Relaxed surfaces of Mn5Ga2Sn (I4/mmm)

Miller indices refer to the conventional cell with roughly a = 4.1 Å, c = 15.1 Å. A slab's termination, or an adsorbate's site, needn't be the most stable one. Unless it was free, the lattice is the bulk crystal's, which may come from another functional.

A (114) slab with H added as an adsorbate (16 Ga, 1 H, 40 Mn and 8 Sn atoms), relaxed in RPBE with the first 32 atoms held:
65
Lattice="5.606 0 0 0 18.6117 0 0 0 21.1058" pbc="T T F"
Sn 0 1.732 5.542
Sn 2.803 11.038 5.542
Ga 0 6.428 5.683
Ga 2.803 6.369 5.731
Ga 0 15.675 5.731
Ga 2.803 15.734 5.683
Mn 1.4 4.137 5.996
Mn 4.206 4.137 5.996
Mn 1.425 8.607 5.953
Mn 4.181 8.607 5.953
Mn 1.403 13.443 5.996
Mn 4.203 13.443 5.996
Mn 1.378 17.913 5.953
Mn 4.228 17.913 5.953
Mn 2.803 1.846 6.069
Mn 0 11.152 6.069
Mn 0 0.083 8.105
Mn 1.4 6.873 8.108
Mn 4.206 6.873 8.108
Mn 2.803 9.388 8.105
Mn 1.403 16.179 8.108
Mn 4.203 16.179 8.108
Mn 1.372 2.373 8.209
Mn 4.234 2.373 8.209
Ga 2.803 4.644 8.188
Ga 0 4.666 8.19
Sn 0 9.28 8.247
Mn 1.431 11.679 8.209
Mn 4.175 11.679 8.209
Ga 0 13.95 8.188
Ga 2.803 13.971 8.19
Sn 2.803 18.586 8.247
Sn 2.803 7.639 10.335
Ga 0 2.95 10.413
Ga 2.803 2.97 10.409
Mn 1.376 5.246 10.395
Mn 4.23 5.246 10.395
Ga 0 12.28 10.413
Ga 2.803 12.264 10.411
Mn 1.431 14.559 10.387
Mn 4.175 14.559 10.387
Sn 0 16.955 10.352
Mn 1.401 0.747 10.488
Mn 4.205 0.747 10.488
Mn 0 7.554 10.5
Mn 1.404 10.044 10.507
Mn 4.202 10.044 10.507
Mn 2.803 16.844 10.492
Mn 0 15.086 12.527
Mn 1.41 3.494 12.596
Mn 4.196 3.494 12.596
Mn 2.803 5.841 12.605
Mn 1.4 12.797 12.591
Mn 4.206 12.797 12.591
Mn 1.425 17.627 12.641
Mn 4.181 17.627 12.641
Mn 1.418 8.318 12.662
Mn 4.188 8.318 12.662
Ga 0 1.198 12.902
Ga 2.803 1.253 12.863
Ga 0 10.547 12.867
Ga 2.803 10.544 12.869
Sn 0 5.889 12.985
Sn 2.803 15.196 13.052
H 2.803 7.554 13.551

A (114) slab with H added as an adsorbate (16 Ga, 1 H, 40 Mn and 8 Sn atoms, net moment 0.6 μB), relaxed in RPBE with the first 32 atoms held:
65
Lattice="5.606 0 0 0 18.6117 0 0 0 21.1058" pbc="T T F"
Sn 0 1.732 5.542
Sn 2.803 11.038 5.542
Ga 0 6.428 5.683
Ga 2.803 6.369 5.731
Ga 0 15.675 5.731
Ga 2.803 15.734 5.683
Mn 1.4 4.137 5.996
Mn 4.206 4.137 5.996
Mn 1.425 8.607 5.953
Mn 4.181 8.607 5.953
Mn 1.403 13.443 5.996
Mn 4.203 13.443 5.996
Mn 1.378 17.913 5.953
Mn 4.228 17.913 5.953
Mn 2.803 1.846 6.069
Mn 0 11.152 6.069
Mn 0 0.083 8.105
Mn 1.4 6.873 8.108
Mn 4.206 6.873 8.108
Mn 2.803 9.388 8.105
Mn 1.403 16.179 8.108
Mn 4.203 16.179 8.108
Mn 1.372 2.373 8.209
Mn 4.234 2.373 8.209
Ga 2.803 4.644 8.188
Ga 0 4.666 8.19
Sn 0 9.28 8.247
Mn 1.431 11.679 8.209
Mn 4.175 11.679 8.209
Ga 0 13.95 8.188
Ga 2.803 13.971 8.19
Sn 2.803 18.586 8.247
Sn 2.803 7.649 10.347
Ga 0 2.955 10.418
Ga 2.803 2.977 10.42
Mn 1.372 5.247 10.39
Mn 4.234 5.247 10.39
Ga 0 12.283 10.415
Mn 1.428 14.553 10.39
Mn 4.179 14.553 10.39
Sn 0 16.952 10.351
Mn 1.399 0.75 10.489
Mn 4.207 0.75 10.489
Mn 0 7.528 10.489
Mn 1.401 10.059 10.482
Mn 4.205 10.059 10.482
Ga 2.803 12.266 10.455
Mn 2.803 16.847 10.484
Mn 2.803 5.784 12.529
Mn 1.401 3.496 12.611
Mn 4.205 3.496 12.611
Mn 1.387 8.323 12.632
Mn 4.219 8.323 12.632
Mn 1.37 12.799 12.631
Mn 4.236 12.799 12.631
Mn 0 15.143 12.581
Mn 1.424 17.637 12.634
Mn 4.182 17.637 12.634
Ga 0 10.533 12.816
Ga 0 1.199 12.905
Ga 2.803 1.258 12.863
Ga 2.803 10.517 12.901
Sn 2.803 15.214 12.994
Sn 0 5.902 13.054
H 0 13.441 13.572

A (114) slab with N added as an adsorbate (16 Ga, 40 Mn, 1 N and 8 Sn atoms, net moment 0.6 μB), relaxed in RPBE with the first 32 atoms held:
65
Lattice="5.606 0 0 0 18.6117 0 0 0 21.1058" pbc="T T F"
Sn 0 1.732 5.542
Sn 2.803 11.038 5.542
Ga 0 6.428 5.683
Ga 2.803 6.369 5.731
Ga 0 15.675 5.731
Ga 2.803 15.734 5.683
Mn 1.4 4.137 5.996
Mn 4.206 4.137 5.996
Mn 1.425 8.607 5.953
Mn 4.181 8.607 5.953
Mn 1.403 13.443 5.996
Mn 4.203 13.443 5.996
Mn 1.378 17.913 5.953
Mn 4.228 17.913 5.953
Mn 2.803 1.846 6.069
Mn 0 11.152 6.069
Mn 0 0.083 8.105
Mn 1.4 6.873 8.108
Mn 4.206 6.873 8.108
Mn 2.803 9.388 8.105
Mn 1.403 16.179 8.108
Mn 4.203 16.179 8.108
Mn 1.372 2.373 8.209
Mn 4.234 2.373 8.209
Ga 2.803 4.644 8.188
Ga 0 4.666 8.19
Sn 0 9.28 8.247
Mn 1.431 11.679 8.209
Mn 4.175 11.679 8.209
Ga 0 13.95 8.188
Ga 2.803 13.971 8.19
Sn 2.803 18.586 8.247
Sn 2.803 7.651 10.347
Sn 0 16.964 10.342
Ga 0 2.968 10.409
Ga 2.803 2.987 10.412
Mn 1.372 5.262 10.387
Mn 4.234 5.262 10.387
Ga 0 12.263 10.404
Ga 2.803 12.253 10.417
Mn 1.418 14.549 10.403
Mn 4.189 14.549 10.403
Mn 1.405 0.749 10.53
Mn 4.201 0.749 10.53
Mn 0 7.541 10.489
Mn 1.403 10.047 10.485
Mn 4.203 10.047 10.485
Mn 2.803 16.862 10.528
Mn 2.803 5.796 12.527
Mn 1.406 3.517 12.581
Mn 4.2 3.517 12.581
Mn 1.379 8.315 12.632
Mn 4.227 8.315 12.632
Mn 1.377 12.779 12.6
Mn 4.229 12.779 12.6
Mn 0 15.136 12.649
Mn 1.385 17.659 12.753
Mn 4.221 17.659 12.753
Ga 0 1.303 12.859
Ga 2.803 1.272 12.927
Ga 0 10.538 12.867
Ga 2.803 10.497 12.892
Sn 2.803 15.168 12.942
Sn 0 5.901 13.055
N 0 16.771 13.531

A (114) slab with N added as an adsorbate (16 Ga, 40 Mn, 1 N and 8 Sn atoms, net moment 0.2 μB), relaxed in RPBE with the first 32 atoms held:
65
Lattice="5.606 0 0 0 18.6117 0 0 0 21.1058" pbc="T T F"
Sn 0 1.732 5.542
Sn 2.803 11.038 5.542
Ga 0 6.428 5.683
Ga 2.803 6.369 5.731
Ga 0 15.675 5.731
Ga 2.803 15.734 5.683
Mn 1.4 4.137 5.996
Mn 4.206 4.137 5.996
Mn 1.425 8.607 5.953
Mn 4.181 8.607 5.953
Mn 1.403 13.443 5.996
Mn 4.203 13.443 5.996
Mn 1.378 17.913 5.953
Mn 4.228 17.913 5.953
Mn 2.803 1.846 6.069
Mn 0 11.152 6.069
Mn 0 0.083 8.105
Mn 1.4 6.873 8.108
Mn 4.206 6.873 8.108
Mn 2.803 9.388 8.105
Mn 1.403 16.179 8.108
Mn 4.203 16.179 8.108
Mn 1.372 2.373 8.209
Mn 4.234 2.373 8.209
Ga 2.803 4.644 8.188
Ga 0 4.666 8.19
Sn 0 9.28 8.247
Mn 1.431 11.679 8.209
Mn 4.175 11.679 8.209
Ga 0 13.95 8.188
Ga 2.803 13.971 8.19
Sn 2.803 18.586 8.247
Sn 2.803 7.64 10.348
Ga 0 2.951 10.413
Ga 2.803 2.974 10.416
Mn 1.372 5.241 10.389
Mn 4.234 5.241 10.389
Ga 0 12.273 10.417
Ga 2.803 12.259 10.448
Mn 1.426 14.551 10.393
Mn 4.18 14.551 10.393
Sn 0 16.944 10.372
Mn 1.4 0.748 10.493
Mn 4.206 0.748 10.493
Mn 0 7.522 10.493
Mn 1.408 10.049 10.488
Mn 4.198 10.049 10.488
Mn 2.803 16.875 10.468
Mn 2.803 5.762 12.522
Mn 1.401 3.474 12.605
Mn 4.205 3.474 12.605
Mn 0 15.119 12.582
Mn 1.399 8.283 12.652
Mn 4.207 8.283 12.652
Mn 1.369 12.758 12.655
Mn 4.237 12.758 12.655
Mn 1.414 17.626 12.65
Mn 4.192 17.626 12.65
Ga 0 10.471 12.796
Ga 0 1.191 12.912
Ga 2.803 1.235 12.87
Sn 2.803 15.215 12.922
Ga 2.803 10.487 12.965
Sn 0 5.871 13.054
N 0 13.599 13.546

A (114) slab (16 Ga, 40 Mn and 8 Sn atoms), relaxed in RPBE with the first 32 atoms held:
64
Lattice="5.606 0 0 0 18.6117 0 0 0 21.1058" pbc="T T F"
Sn 0 1.732 5.542
Sn 2.803 11.038 5.542
Ga 0 6.428 5.683
Ga 2.803 6.369 5.731
Ga 0 15.675 5.731
Ga 2.803 15.734 5.683
Mn 1.4 4.137 5.996
Mn 4.206 4.137 5.996
Mn 1.425 8.607 5.953
Mn 4.181 8.607 5.953
Mn 1.403 13.443 5.996
Mn 4.203 13.443 5.996
Mn 1.378 17.913 5.953
Mn 4.228 17.913 5.953
Mn 2.803 1.846 6.069
Mn 0 11.152 6.069
Mn 0 0.083 8.105
Mn 1.4 6.873 8.108
Mn 4.206 6.873 8.108
Mn 2.803 9.388 8.105
Mn 1.403 16.179 8.108
Mn 4.203 16.179 8.108
Mn 1.372 2.373 8.209
Mn 4.234 2.373 8.209
Ga 2.803 4.644 8.188
Ga 0 4.666 8.19
Sn 0 9.28 8.247
Mn 1.431 11.679 8.209
Mn 4.175 11.679 8.209
Ga 0 13.95 8.188
Ga 2.803 13.971 8.19
Sn 2.803 18.586 8.247
Ga 0 2.949 10.416
Ga 2.803 2.972 10.418
Mn 1.371 5.243 10.391
Mn 4.235 5.243 10.391
Sn 2.803 7.644 10.352
Ga 0 12.282 10.419
Ga 2.803 12.256 10.415
Mn 1.434 14.551 10.39
Mn 4.172 14.551 10.39
Sn 0 16.947 10.352
Mn 1.401 0.745 10.494
Mn 4.205 0.745 10.494
Mn 0 7.532 10.495
Mn 1.402 10.052 10.495
Mn 4.204 10.052 10.495
Mn 2.803 16.841 10.495
Mn 2.803 5.768 12.525
Mn 0 15.065 12.519
Mn 1.401 3.474 12.61
Mn 4.205 3.474 12.61
Mn 1.378 8.309 12.643
Mn 4.228 8.309 12.643
Mn 1.403 12.781 12.609
Mn 4.203 12.781 12.609
Mn 1.421 17.606 12.64
Mn 4.186 17.607 12.639
Ga 0 1.175 12.904
Ga 2.803 1.236 12.867
Ga 0 10.547 12.871
Ga 2.803 10.486 12.908
Sn 0 5.88 13.056
Sn 2.803 15.185 13.054
